Relaxed structures from a DFT study of the etch step (*O)3SiF + HF(g) → (*O)2SiF2 + *OH (HF breaking the Si-O back bond, with a neighbouring group of the surface as the proton's relay) on amorphous SiO2 with 4.1 OH per nm²

They can include metastable forms and reference structures, such as a clean host or a free molecule. Learned potentials proposed many of the starting structures, and made any amorphous part.

A slab (F2H12O59Si29), relaxed in r2SCAN+rVV10 with the first 34 atoms held:
102
Lattice="12.0481 0 0 -0.1842 12.0409 0 0 0 25" pbc="T T F"
H 6.495 8.504 6
H 1.397 2.37 6.221
H 5.891 4.253 6.189
H 11.44 11.547 6.235
O 0.269 11.591 6.618
O 0.771 2.226 6.933
O 8.161 3.645 7.092
H 10.633 4.226 7.212
Si 6.606 3.958 7.436
Si 6.571 8.685 7.449
Si 0.771 0.764 7.654
O 7.192 10.182 7.744
H 2.94 4.14 7.884
Si 9.444 3.98 8.027
O 5.941 2.668 8.148
O 7.549 7.546 8.092
O 5.076 8.57 8.086
O 2.237 0.405 8.21
O 6.488 5.182 8.481
O 9.145 0.083 8.704
O 11.695 0.874 8.784
O 9.067 5.368 8.81
O 3.884 10.753 8.875
O 9.703 2.679 8.951
Si 7.654 6.183 8.968
Si 7.948 10.878 9.001
Si 3.326 0.06 9.347
Si 10.2 1.178 9.301
Si 4.285 9.267 9.312
O 8.806 9.659 9.647
O 2.968 8.441 9.835
O 6.863 11.426 10.101
O 5.329 9.28 10.562
O 2.308 11.819 10.685
Si 3.005 4.296 9.33
O 3.003 5.892 9.456
O 4.472 1.164 9.66
Si 5.359 2.518 9.667
O 4.377 3.748 9.986
O 1.797 3.594 10.154
O 7.323 6.428 10.534
Si 2.851 7.02 10.571
O 6.517 2.63 10.815
O 10.331 1.088 10.903
Si 9.205 9.479 11.214
O 1.41 6.789 11.282
O 10.688 10.007 11.499
O 11.724 3.259 11.555
O 4.141 7.022 11.568
Si 1.293 3.307 11.671
O 9.004 7.968 11.721
Si 7.102 11.481 11.703
O 9.03 3.176 11.772
Si 10.44 2.354 11.919
Si 4.96 8.398 11.909
Si 7.596 2.441 12.012
Si 7.66 7.087 11.964
Si 2.016 0.285 12.143
O 7.924 0.862 12.069
O 8.194 10.374 12.103
O 1.96 1.918 12.215
O 0.335 11.799 12.372
O 6.407 7.995 12.495
O 1.683 4.571 12.643
Si 1.176 6.12 12.746
O 5.856 11.266 12.709
O 3.953 9.244 12.842
Si 11.436 10.582 12.811
O 7.954 6.036 13.149
O 11.702 6.15 13.333
O 0.249 9.32 13.338
O 2.771 11.619 13.265
O 10.687 1.821 13.41
O 7.131 2.774 13.536
O 1.955 7.168 13.725
O 10.386 11.221 13.893
Si 3.364 10.267 13.953
Si 1.171 8.462 14.364
Si 5.95 11.232 14.359
Si 10.322 0.686 14.501
H 8.024 10.388 14.513
Si 8.253 6.379 14.723
Si 7.382 1.805 14.835
Si 11.221 6.609 14.829
O 9.706 7.109 14.796
O 6.214 0.705 14.886
O 8.757 0.942 14.853
O 2.28 9.5 14.886
O 7.137 10.241 14.863
O 4.575 10.646 14.934
H 7.026 8.231 15.182
O 7.118 7.291 15.393
O 0.129 7.789 15.412
O 8.446 5.003 15.558
H 7.716 4.364 15.679
O 11.249 0.806 15.808
F 11.36 5.357 15.779
O 7.257 2.758 16.144
H 11.144 1.613 16.325
H 9.611 4.031 16.326
H 7.959 2.649 16.8
F 9.885 3.239 16.784

A slab (F2H12O59Si29), relaxed in r2SCAN+rVV10 with the first 34 atoms held:
102
Lattice="12.0481 0 0 -0.1842 12.0409 0 0 0 25" pbc="T T F"
H 6.495 8.504 6
H 1.397 2.37 6.221
H 5.891 4.253 6.189
H 11.44 11.547 6.235
O 0.269 11.591 6.618
O 0.771 2.226 6.933
O 8.161 3.645 7.092
H 10.633 4.226 7.212
Si 6.606 3.958 7.436
Si 6.571 8.685 7.449
Si 0.771 0.764 7.654
O 7.192 10.182 7.744
H 2.94 4.14 7.884
Si 9.444 3.98 8.027
O 5.941 2.668 8.148
O 7.549 7.546 8.092
O 5.076 8.57 8.086
O 2.237 0.405 8.21
O 6.488 5.182 8.481
O 9.145 0.083 8.704
O 11.695 0.874 8.784
O 9.067 5.368 8.81
O 3.884 10.753 8.875
O 9.703 2.679 8.951
Si 7.654 6.183 8.968
Si 7.948 10.878 9.001
Si 3.326 0.06 9.347
Si 10.2 1.178 9.301
Si 4.285 9.267 9.312
O 8.806 9.659 9.647
O 2.968 8.441 9.835
O 6.863 11.426 10.101
O 5.329 9.28 10.562
O 2.308 11.819 10.685
Si 3.008 4.294 9.33
O 2.994 5.889 9.468
O 4.471 1.167 9.662
Si 5.363 2.52 9.669
O 4.381 3.752 9.984
O 1.804 3.579 10.15
O 7.337 6.417 10.544
Si 2.842 7.022 10.577
O 6.525 2.647 10.81
O 10.357 1.09 10.9
Si 9.197 9.483 11.216
O 1.401 6.795 11.292
O 10.691 9.99 11.482
O 11.739 3.263 11.566
O 4.127 7.033 11.581
O 9.058 3.193 11.747
Si 1.307 3.301 11.67
O 9.004 7.972 11.734
Si 7.11 11.502 11.707
Si 10.454 2.356 11.913
Si 4.954 8.405 11.91
O 7.971 0.878 12.002
Si 7.625 2.45 11.99
Si 7.657 7.097 11.969
Si 2.013 0.282 12.139
O 8.18 10.373 12.1
O 1.966 1.913 12.221
O 0.332 11.79 12.343
O 6.402 8.004 12.482
O 1.705 4.566 12.634
Si 1.173 6.104 12.749
O 5.866 11.367 12.739
Si 11.461 10.555 12.783
O 3.976 9.261 12.862
O 7.93 6.092 13.205
O 11.697 6.108 13.338
O 0.284 9.298 13.303
O 2.748 11.612 13.271
O 10.687 1.814 13.409
O 7.194 2.771 13.518
O 1.949 7.14 13.743
O 10.43 11.178 13.881
Si 3.358 10.273 13.966
Si 1.163 8.439 14.365
Si 5.921 11.364 14.391
Si 10.324 0.639 14.458
O 8.735 0.792 14.737
Si 7.471 1.843 14.849
Si 8.131 6.51 14.77
Si 11.264 6.489 14.872
O 2.282 9.476 14.889
O 7.142 10.405 14.906
O 4.56 10.717 14.935
H 7.999 10.85 14.918
O 6.219 0.819 14.963
O 9.705 6.8 14.974
H 7.299 8.731 14.978
O 7.253 7.787 15.249
O 0.085 7.772 15.386
O 11.216 0.758 15.793
O 7.612 5.328 15.752
F 11.594 5.251 15.789
H 7.693 3.716 16.019
O 7.68 2.743 16.143
H 11.151 1.548 16.334
H 6.887 5.609 16.344
H 6.166 7.386 16.37
F 5.703 6.796 16.964

A slab (F2H12O59Si29), relaxed in r2SCAN+rVV10 with the first 34 atoms held:
102
Lattice="12.0481 0 0 -0.1842 12.0409 0 0 0 25" pbc="T T F"
H 6.495 8.504 6
H 1.397 2.37 6.221
H 5.891 4.253 6.189
H 11.44 11.547 6.235
O 0.269 11.591 6.618
O 0.771 2.226 6.933
O 8.161 3.645 7.092
H 10.633 4.226 7.212
Si 6.606 3.958 7.436
Si 6.571 8.685 7.449
Si 0.771 0.764 7.654
O 7.192 10.182 7.744
H 2.94 4.14 7.884
Si 9.444 3.98 8.027
O 5.941 2.668 8.148
O 7.549 7.546 8.092
O 5.076 8.57 8.086
O 2.237 0.405 8.21
O 6.488 5.182 8.481
O 9.145 0.083 8.704
O 11.695 0.874 8.784
O 9.067 5.368 8.81
O 3.884 10.753 8.875
O 9.703 2.679 8.951
Si 7.654 6.183 8.968
Si 7.948 10.878 9.001
Si 3.326 0.06 9.347
Si 10.2 1.178 9.301
Si 4.285 9.267 9.312
O 8.806 9.659 9.647
O 2.968 8.441 9.835
O 6.863 11.426 10.101
O 5.329 9.28 10.562
O 2.308 11.819 10.685
Si 3.022 4.289 9.324
O 3.035 5.885 9.451
O 4.473 1.161 9.659
Si 5.364 2.511 9.664
O 4.387 3.743 9.991
O 1.811 3.568 10.127
O 7.334 6.414 10.542
Si 2.86 7.015 10.558
O 6.533 2.619 10.794
O 10.348 1.098 10.903
O 1.405 6.772 11.236
Si 9.18 9.487 11.218
O 10.657 10.031 11.491
O 11.753 3.265 11.552
O 4.131 7.032 11.578
O 9.052 3.197 11.716
Si 1.323 3.292 11.65
O 9.022 7.966 11.7
Si 7.089 11.495 11.716
Si 10.456 2.375 11.902
Si 4.973 8.394 11.919
Si 7.63 2.447 11.971
Si 7.693 7.077 11.968
Si 1.983 0.271 12.13
O 7.957 0.869 12.059
O 8.134 10.343 12.099
O 1.968 1.904 12.214
O 0.292 11.817 12.337
O 6.415 7.957 12.506
O 1.757 4.559 12.596
Si 1.184 6.084 12.688
O 5.831 11.375 12.736
Si 11.392 10.61 12.804
O 4.01 9.242 12.898
O 8.05 6.058 13.166
O 11.709 6.018 13.264
O 2.69 11.564 13.253
O 10.654 1.877 13.414
O 0.183 9.348 13.367
O 7.177 2.827 13.487
O 1.896 7.161 13.685
O 10.339 11.271 13.854
Si 3.317 10.248 13.968
Si 1.081 8.424 14.35
Si 5.869 11.382 14.39
Si 10.3 0.714 14.483
Si 8.328 6.461 14.73
H 7.55 8.654 14.701
Si 7.405 1.914 14.817
O 6.196 0.852 14.943
O 8.749 1.002 14.894
Si 11.408 6.243 14.858
O 8.309 8.082 14.916
O 2.237 9.431 14.876
O 7.038 10.401 14.904
O 4.476 10.793 14.937
O 9.851 6.075 15.136
O 0.008 7.672 15.332
H 7.824 10.687 15.397
F 0.092 5.098 15.663
O 7.271 5.773 15.712
O 11.28 0.817 15.76
H 7.222 4.806 15.781
H 9.082 9.17 15.853
O 7.369 3.005 16.025
H 11.458 1.682 16.134
F 9.282 9.993 16.297
H 7.456 2.694 16.928

A slab (F2H12O59Si29), relaxed in r2SCAN+rVV10 with the first 34 atoms held:
102
Lattice="12.0481 0 0 -0.1842 12.0409 0 0 0 25" pbc="T T F"
H 6.495 8.504 6
H 1.397 2.37 6.221
H 5.891 4.253 6.189
H 11.44 11.547 6.235
O 0.269 11.591 6.618
O 0.771 2.226 6.933
O 8.161 3.645 7.092
H 10.633 4.226 7.212
Si 6.606 3.958 7.436
Si 6.571 8.685 7.449
Si 0.771 0.764 7.654
O 7.192 10.182 7.744
H 2.94 4.14 7.884
Si 9.444 3.98 8.027
O 5.941 2.668 8.148
O 7.549 7.546 8.092
O 5.076 8.57 8.086
O 2.237 0.405 8.21
O 6.488 5.182 8.481
O 9.145 0.083 8.704
O 11.695 0.874 8.784
O 9.067 5.368 8.81
O 3.884 10.753 8.875
O 9.703 2.679 8.951
Si 7.654 6.183 8.968
Si 7.948 10.878 9.001
Si 3.326 0.06 9.347
Si 10.2 1.178 9.301
Si 4.285 9.267 9.312
O 8.806 9.659 9.647
O 2.968 8.441 9.835
O 6.863 11.426 10.101
O 5.329 9.28 10.562
O 2.308 11.819 10.685
Si 3.014 4.299 9.333
O 3.008 5.894 9.477
O 4.475 1.164 9.663
Si 5.364 2.516 9.664
O 4.385 3.747 9.989
O 1.806 3.596 10.155
O 7.316 6.46 10.522
Si 2.848 7.027 10.586
O 6.556 2.641 10.778
O 10.337 1.069 10.898
Si 9.195 9.486 11.219
O 1.408 6.799 11.304
O 10.674 10.025 11.494
O 11.742 3.243 11.552
O 4.131 7.041 11.59
Si 1.312 3.31 11.675
O 9.01 7.974 11.737
Si 7.091 11.487 11.709
O 9.075 3.153 11.846
Si 10.493 2.302 11.931
Si 4.966 8.409 11.924
O 7.956 0.862 12.028
Si 7.603 2.425 11.994
Si 7.662 7.099 11.96
Si 2.012 0.29 12.139
O 8.162 10.359 12.107
O 1.982 1.924 12.215
O 0.322 11.824 12.343
O 6.406 7.976 12.517
O 1.694 4.577 12.644
O 5.855 11.348 12.737
Si 1.175 6.121 12.767
Si 11.435 10.603 12.798
O 3.988 9.268 12.873
O 7.965 5.973 13.059
O 0.28 9.351 13.295
O 2.75 11.619 13.264
O 10.765 1.773 13.412
O 11.707 6.126 13.369
O 7.079 2.785 13.486
H 9.345 3.877 13.552
O 1.936 7.176 13.755
O 10.389 11.218 13.891
Si 3.369 10.291 13.972
O 9.351 4.239 14.45
Si 1.152 8.49 14.358
Si 5.946 11.321 14.399
Si 10.31 0.677 14.52
Si 8.599 5.665 14.512
H 7.986 10.384 14.477
O 8.737 0.99 14.771
Si 7.386 1.882 14.831
O 6.205 0.795 14.943
Si 11.283 6.539 14.905
O 9.689 6.798 14.941
O 2.281 9.506 14.89
O 7.125 10.346 14.905
O 4.557 10.732 14.952
O 0.056 7.861 15.382
O 7.446 5.527 15.654
O 11.151 0.78 15.874
F 11.676 5.373 15.88
H 7.271 3.778 16.059
H 7.095 6.303 16.096
O 7.41 2.817 16.157
H 10.813 1.415 16.529
H 8.813 2.65 16.988
F 9.662 2.53 17.406

A slab (F2H12O59Si29), relaxed in r2SCAN+rVV10 with the first 34 atoms held:
102
Lattice="12.0481 0 0 -0.1842 12.0409 0 0 0 25" pbc="T T F"
H 6.495 8.504 6
H 1.397 2.37 6.221
H 5.891 4.253 6.189
H 11.44 11.547 6.235
O 0.269 11.591 6.618
O 0.771 2.226 6.933
O 8.161 3.645 7.092
H 10.633 4.226 7.212
Si 6.606 3.958 7.436
Si 6.571 8.685 7.449
Si 0.771 0.764 7.654
O 7.192 10.182 7.744
H 2.94 4.14 7.884
Si 9.444 3.98 8.027
O 5.941 2.668 8.148
O 7.549 7.546 8.092
O 5.076 8.57 8.086
O 2.237 0.405 8.21
O 6.488 5.182 8.481
O 9.145 0.083 8.704
O 11.695 0.874 8.784
O 9.067 5.368 8.81
O 3.884 10.753 8.875
O 9.703 2.679 8.951
Si 7.654 6.183 8.968
Si 7.948 10.878 9.001
Si 3.326 0.06 9.347
Si 10.2 1.178 9.301
Si 4.285 9.267 9.312
O 8.806 9.659 9.647
O 2.968 8.441 9.835
O 6.863 11.426 10.101
O 5.329 9.28 10.562
O 2.308 11.819 10.685
Si 2.993 4.288 9.336
O 2.932 5.879 9.5
O 4.46 1.171 9.654
Si 5.35 2.52 9.659
O 4.378 3.761 9.976
O 1.804 3.559 10.161
O 7.372 6.442 10.542
Si 2.902 7.031 10.599
O 6.509 2.615 10.792
O 10.288 1.042 10.902
Si 9.189 9.51 11.212
O 1.518 6.941 11.406
O 11.687 3.178 11.454
O 4.24 6.99 11.522
O 10.648 10.099 11.472
O 9.002 3.163 11.735
Si 1.239 3.276 11.655
O 9.092 7.974 11.711
Si 7.064 11.477 11.72
Si 10.397 2.326 11.889
Si 5.029 8.371 11.905
Si 7.569 2.431 12.002
Si 7.744 7.087 11.972
Si 1.991 0.266 12.142
O 7.905 0.854 12.083
O 8.125 10.329 12.099
O 1.928 1.905 12.232
H 10.79 6.722 12.21
O 0.312 11.789 12.404
O 11.316 5.948 12.454
O 6.471 7.952 12.509
O 1.485 4.579 12.63
Si 0.876 6.1 12.629
O 5.814 11.297 12.73
Si 11.321 10.652 12.832
O 3.999 9.159 12.859
O 8.151 6.032 13.111
O 2.731 11.539 13.229
O 10.662 1.878 13.405
O -0.047 9.321 13.449
O 7.07 2.828 13.487
H 10.444 4.517 13.943
Si 3.322 10.186 13.917
O 10.253 11.327 13.855
O 1.214 6.983 13.952
Si 5.871 11.307 14.397
Si 10.211 0.775 14.501
Si 0.86 8.479 14.49
O 9.778 4.555 14.638
Si 8.851 5.874 14.567
O 2.197 9.351 14.739
H 7.963 10.558 14.847
O 6.13 0.796 14.895
O 8.668 1.067 14.858
Si 7.279 1.935 14.857
O 9.694 7.237 14.893
O 4.482 10.667 14.919
O 7.034 10.342 14.958
O 7.734 5.594 15.72
O 11.161 0.826 15.803
O -0.043 8.282 15.823
H 7.069 6.261 15.908
O 7.161 2.876 16.142
H 7.344 3.825 16.058
Si 10.43 8.06 16.07
F 9.718 9.459 16.183
H 11.025 1.528 16.442
F 10.244 7.32 17.439

A slab (F2H12O59Si29), relaxed in r2SCAN+rVV10 with the first 34 atoms held:
102
Lattice="12.0481 0 0 -0.1842 12.0409 0 0 0 25" pbc="T T F"
H 6.495 8.504 6
H 1.397 2.37 6.221
H 5.891 4.253 6.189
H 11.44 11.547 6.235
O 0.269 11.591 6.618
O 0.771 2.226 6.933
O 8.161 3.645 7.092
H 10.633 4.226 7.212
Si 6.606 3.958 7.436
Si 6.571 8.685 7.449
Si 0.771 0.764 7.654
O 7.192 10.182 7.744
H 2.94 4.14 7.884
Si 9.444 3.98 8.027
O 5.941 2.668 8.148
O 7.549 7.546 8.092
O 5.076 8.57 8.086
O 2.237 0.405 8.21
O 6.488 5.182 8.481
O 9.145 0.083 8.704
O 11.695 0.874 8.784
O 9.067 5.368 8.81
O 3.884 10.753 8.875
O 9.703 2.679 8.951
Si 7.654 6.183 8.968
Si 7.948 10.878 9.001
Si 3.326 0.06 9.347
Si 10.2 1.178 9.301
Si 4.285 9.267 9.312
O 8.806 9.659 9.647
O 2.968 8.441 9.835
O 6.863 11.426 10.101
O 5.329 9.28 10.562
O 2.308 11.819 10.685
Si 2.994 4.289 9.335
O 2.935 5.88 9.499
O 4.459 1.171 9.653
Si 5.35 2.52 9.659
O 4.379 3.761 9.976
O 1.805 3.56 10.16
O 7.37 6.442 10.541
Si 2.9 7.031 10.599
O 6.509 2.613 10.791
O 10.288 1.042 10.902
Si 9.187 9.51 11.213
O 11.687 3.179 11.449
O 1.514 6.939 11.402
O 4.238 6.991 11.524
O 10.645 10.099 11.476
O 9.001 3.165 11.734
Si 1.239 3.277 11.654
O 9.09 7.975 11.712
Si 7.063 11.478 11.72
Si 10.397 2.329 11.886
Si 5.029 8.371 11.905
Si 7.569 2.432 12.001
Si 7.743 7.085 11.972
Si 1.99 0.266 12.142
O 7.906 0.855 12.084
O 8.122 10.329 12.099
O 1.926 1.905 12.231
H 10.786 6.722 12.223
O 0.311 11.789 12.404
O 11.313 5.946 12.456
O 6.47 7.949 12.51
O 1.484 4.579 12.629
Si 0.873 6.101 12.627
O 5.811 11.302 12.729
Si 11.318 10.655 12.835
O 4.001 9.162 12.86
O 8.152 6.028 13.108
O 2.73 11.54 13.229
O 10.662 1.886 13.404
O 7.069 2.832 13.484
O -0.052 9.326 13.457
O 1.215 6.986 13.947
Si 3.322 10.188 13.917
O 10.25 11.335 13.856
H 10.433 4.466 13.985
Si 5.87 11.313 14.395
Si 10.21 0.784 14.501
Si 0.861 8.48 14.491
Si 8.845 5.863 14.566
O 9.745 4.526 14.656
O 2.197 9.352 14.739
O 6.13 0.801 14.894
O 8.668 1.077 14.861
Si 7.278 1.942 14.857
O 9.715 7.211 14.888
H 7.963 10.572 14.856
O 4.482 10.672 14.919
O 7.034 10.348 14.955
O 7.717 5.611 15.715
O 11.161 0.836 15.802
H 7.027 6.264 15.847
O -0.038 8.276 15.826
O 7.151 2.884 16.141
H 7.337 3.832 16.059
Si 10.437 8.039 16.069
F 9.713 9.431 16.183
H 11.018 1.53 16.448
F 10.254 7.295 17.437

A slab (F2H12O59Si29), relaxed in r2SCAN+rVV10 with the first 34 atoms held:
102
Lattice="12.0481 0 0 -0.1842 12.0409 0 0 0 25" pbc="T T F"
H 6.495 8.504 6
H 1.397 2.37 6.221
H 5.891 4.253 6.189
H 11.44 11.547 6.235
O 0.269 11.591 6.618
O 0.771 2.226 6.933
O 8.161 3.645 7.092
H 10.633 4.226 7.212
Si 6.606 3.958 7.436
Si 6.571 8.685 7.449
Si 0.771 0.764 7.654
O 7.192 10.182 7.744
H 2.94 4.14 7.884
Si 9.444 3.98 8.027
O 5.941 2.668 8.148
O 7.549 7.546 8.092
O 5.076 8.57 8.086
O 2.237 0.405 8.21
O 6.488 5.182 8.481
O 9.145 0.083 8.704
O 11.695 0.874 8.784
O 9.067 5.368 8.81
O 3.884 10.753 8.875
O 9.703 2.679 8.951
Si 7.654 6.183 8.968
Si 7.948 10.878 9.001
Si 3.326 0.06 9.347
Si 10.2 1.178 9.301
Si 4.285 9.267 9.312
O 8.806 9.659 9.647
O 2.968 8.441 9.835
O 6.863 11.426 10.101
O 5.329 9.28 10.562
O 2.308 11.819 10.685
Si 2.993 4.288 9.336
O 2.931 5.879 9.5
O 4.46 1.171 9.654
Si 5.35 2.52 9.66
O 4.378 3.761 9.976
O 1.804 3.558 10.161
O 7.372 6.442 10.542
Si 2.902 7.031 10.599
O 6.508 2.615 10.793
O 10.288 1.041 10.902
Si 9.189 9.509 11.212
O 1.519 6.941 11.407
O 11.687 3.178 11.455
O 4.241 6.99 11.523
O 10.648 10.098 11.471
O 9.002 3.163 11.736
Si 1.239 3.276 11.656
O 9.092 7.974 11.711
Si 7.064 11.477 11.72
Si 10.397 2.326 11.889
Si 5.029 8.371 11.904
Si 7.569 2.431 12.002
Si 7.744 7.087 11.972
Si 1.991 0.265 12.142
O 7.905 0.854 12.083
O 8.126 10.329 12.099
O 1.928 1.905 12.232
H 10.791 6.722 12.21
O 0.312 11.789 12.404
O 11.316 5.948 12.453
O 6.472 7.952 12.509
O 1.486 4.579 12.63
Si 0.877 6.1 12.629
O 5.814 11.296 12.73
Si 11.322 10.651 12.831
O 3.999 9.159 12.858
O 8.151 6.032 13.111
O 2.731 11.538 13.229
O 10.662 1.877 13.405
O -0.046 9.32 13.447
O 7.07 2.827 13.487
H 10.444 4.519 13.94
Si 3.322 10.185 13.917
O 10.253 11.325 13.855
O 1.213 6.982 13.953
Si 5.871 11.306 14.396
Si 10.211 0.773 14.501
Si 0.86 8.479 14.49
O 9.779 4.554 14.636
Si 8.851 5.873 14.567
O 2.196 9.351 14.739
H 7.963 10.556 14.846
O 6.13 0.794 14.895
O 8.669 1.065 14.858
Si 7.28 1.933 14.857
O 9.693 7.237 14.894
O 4.482 10.666 14.919
O 7.034 10.34 14.958
O 7.734 5.591 15.72
O 11.161 0.824 15.802
O -0.044 8.283 15.823
H 7.069 6.257 15.909
O 7.161 2.874 16.143
H 7.346 3.822 16.058
Si 10.429 8.059 16.071
F 9.717 9.458 16.185
H 11.027 1.526 16.442
F 10.245 7.318 17.44

A slab (F2H12O59Si29), relaxed in r2SCAN+rVV10 with the first 34 atoms held:
102
Lattice="12.0481 0 0 -0.1842 12.0409 0 0 0 25" pbc="T T F"
H 6.495 8.504 6
H 1.397 2.37 6.221
H 5.891 4.253 6.189
H 11.44 11.547 6.235
O 0.269 11.591 6.618
O 0.771 2.226 6.933
O 8.161 3.645 7.092
H 10.633 4.226 7.212
Si 6.606 3.958 7.436
Si 6.571 8.685 7.449
Si 0.771 0.764 7.654
O 7.192 10.182 7.744
H 2.94 4.14 7.884
Si 9.444 3.98 8.027
O 5.941 2.668 8.148
O 7.549 7.546 8.092
O 5.076 8.57 8.086
O 2.237 0.405 8.21
O 6.488 5.182 8.481
O 9.145 0.083 8.704
O 11.695 0.874 8.784
O 9.067 5.368 8.81
O 3.884 10.753 8.875
O 9.703 2.679 8.951
Si 7.654 6.183 8.968
Si 7.948 10.878 9.001
Si 3.326 0.06 9.347
Si 10.2 1.178 9.301
Si 4.285 9.267 9.312
O 8.806 9.659 9.647
O 2.968 8.441 9.835
O 6.863 11.426 10.101
O 5.329 9.28 10.562
O 2.308 11.819 10.685
Si 2.989 4.283 9.337
O 2.916 5.873 9.506
O 4.46 1.171 9.655
Si 5.348 2.522 9.659
O 4.379 3.763 9.976
O 1.807 3.538 10.159
O 7.374 6.442 10.541
Si 2.909 7.03 10.6
O 6.508 2.614 10.796
O 10.284 1.038 10.903
Si 9.19 9.499 11.209
O 1.536 6.954 11.423
O 11.693 3.166 11.465
O 4.256 6.983 11.508
O 10.652 10.088 11.459
O 9.007 3.152 11.743
Si 1.246 3.266 11.658
O 9.095 7.969 11.71
Si 7.063 11.47 11.716
Si 10.403 2.317 11.898
Si 5.038 8.363 11.903
Si 7.572 2.43 11.998
Si 7.748 7.074 11.981
Si 1.988 0.255 12.145
O 7.892 0.849 12.098
O 8.131 10.329 12.1
O 1.929 1.894 12.24
H 10.791 6.712 12.209
O 11.329 5.934 12.411
O 0.307 11.781 12.411
O 6.482 7.96 12.502
O 1.498 4.575 12.618
Si 0.883 6.094 12.625
O 5.808 11.281 12.718
Si 11.318 10.635 12.823
O 3.999 9.144 12.858
O 8.158 6.022 13.109
O 2.725 11.52 13.229
O 10.67 1.853 13.41
O -0.048 9.31 13.446
O 7.078 2.821 13.493
H 10.488 4.654 13.821
O 10.226 11.295 13.839
Si 3.316 10.165 13.916
O 1.196 6.966 13.96
Si 5.866 11.276 14.379
Si 10.225 0.75 14.494
O 9.855 4.594 14.547
Si 0.85 8.463 14.494
Si 8.847 5.862 14.585
H 7.947 10.407 14.617
O 2.189 9.336 14.74
Si 7.292 1.889 14.818
O 6.129 0.772 14.883
O 8.681 1.045 14.878
O 9.674 7.253 14.898
O 7.046 10.339 14.943
O 4.476 10.658 14.918
O 7.76 5.67 15.746
O 11.194 0.904 15.775
O -0.053 8.284 15.826
H 7.439 4.767 15.897
O 7.167 2.938 16.055
Si 10.415 8.051 16.077
F 9.749 9.478 16.211
H 11.188 0.212 16.438
H 7.278 2.599 16.946
F 10.251 7.327 17.457

A slab (F2H12O59Si29), relaxed in r2SCAN+rVV10 with the first 34 atoms held:
102
Lattice="12.0481 0 0 -0.1842 12.0409 0 0 0 25" pbc="T T F"
H 6.495 8.504 6
H 1.397 2.37 6.221
H 5.891 4.253 6.189
H 11.44 11.547 6.236
O 0.269 11.59 6.618
O 0.771 2.226 6.933
O 8.161 3.645 7.092
H 10.634 4.226 7.212
Si 6.606 3.958 7.436
Si 6.571 8.685 7.449
Si 0.771 0.764 7.654
O 7.192 10.182 7.744
H 2.94 4.14 7.884
Si 9.444 3.98 8.027
O 5.941 2.668 8.148
O 7.549 7.546 8.092
O 5.076 8.57 8.086
O 2.237 0.405 8.21
O 6.488 5.182 8.481
O 9.145 0.083 8.704
O 11.695 0.874 8.784
O 9.067 5.368 8.81
O 3.884 10.753 8.875
O 9.703 2.679 8.951
Si 7.654 6.183 8.968
Si 7.948 10.878 9
Si 3.326 0.06 9.346
Si 10.2 1.178 9.301
Si 4.285 9.267 9.312
O 8.806 9.659 9.647
O 2.968 8.441 9.835
O 6.863 11.426 10.101
O 5.329 9.28 10.562
O 2.308 11.819 10.685
Si 2.98 4.283 9.337
O 2.881 5.869 9.515
O 4.456 1.175 9.654
Si 5.342 2.526 9.658
O 4.378 3.773 9.97
O 1.81 3.514 10.151
O 7.377 6.427 10.547
Si 2.9 7.031 10.607
O 6.489 2.606 10.809
O 10.269 1.052 10.906
Si 9.202 9.499 11.205
O 11.691 3.158 11.444
O 1.552 6.975 11.464
O 4.27 6.969 11.486
O 10.66 10.096 11.462
O 8.978 3.162 11.744
Si 1.24 3.266 11.652
O 9.095 7.97 11.701
Si 7.07 11.456 11.715
Si 10.387 2.345 11.891
Si 5.035 8.353 11.888
Si 7.557 2.419 12.005
Si 7.749 7.08 11.974
Si 1.995 0.258 12.146
O 7.882 0.839 12.109
O 8.147 10.329 12.099
O 1.927 1.895 12.245
H 10.738 6.689 12.345
O 11.316 5.918 12.364
O 0.319 11.777 12.423
O 6.482 7.973 12.494
O 1.495 4.578 12.6
Si 0.847 6.089 12.626
O 5.822 11.239 12.725
O 3.986 9.129 12.834
Si 11.324 10.636 12.831
O 8.15 6.078 13.162
O 2.744 11.522 13.226
O 10.628 1.888 13.412
O 7.061 2.778 13.512
O -0.065 9.307 13.461
O 10.243 11.313 13.848
Si 3.309 10.147 13.895
O 1.142 6.95 13.981
Si 5.873 11.201 14.378
Si 10.234 0.759 14.492
Si 0.842 8.458 14.5
O 2.191 9.32 14.718
Si 7.277 1.84 14.828
Si 8.442 6.334 14.757
H 7.964 10.435 14.83
O 6.16 0.68 14.912
O 8.694 1.048 14.911
O 9.806 7.25 14.88
O 7.032 10.212 14.932
O 4.481 10.592 14.909
H 7.01 8.027 15.22
O 8.761 4.953 15.501
O 7.211 7.114 15.462
O 11.212 0.806 15.775
H 8.051 4.357 15.789
O -0.014 8.334 15.87
O 7.095 2.873 16.072
Si 10.46 8.08 16.094
F 9.718 9.471 16.207
H 11.263 1.615 16.287
H 6.939 2.515 16.948
F 10.264 7.35 17.468
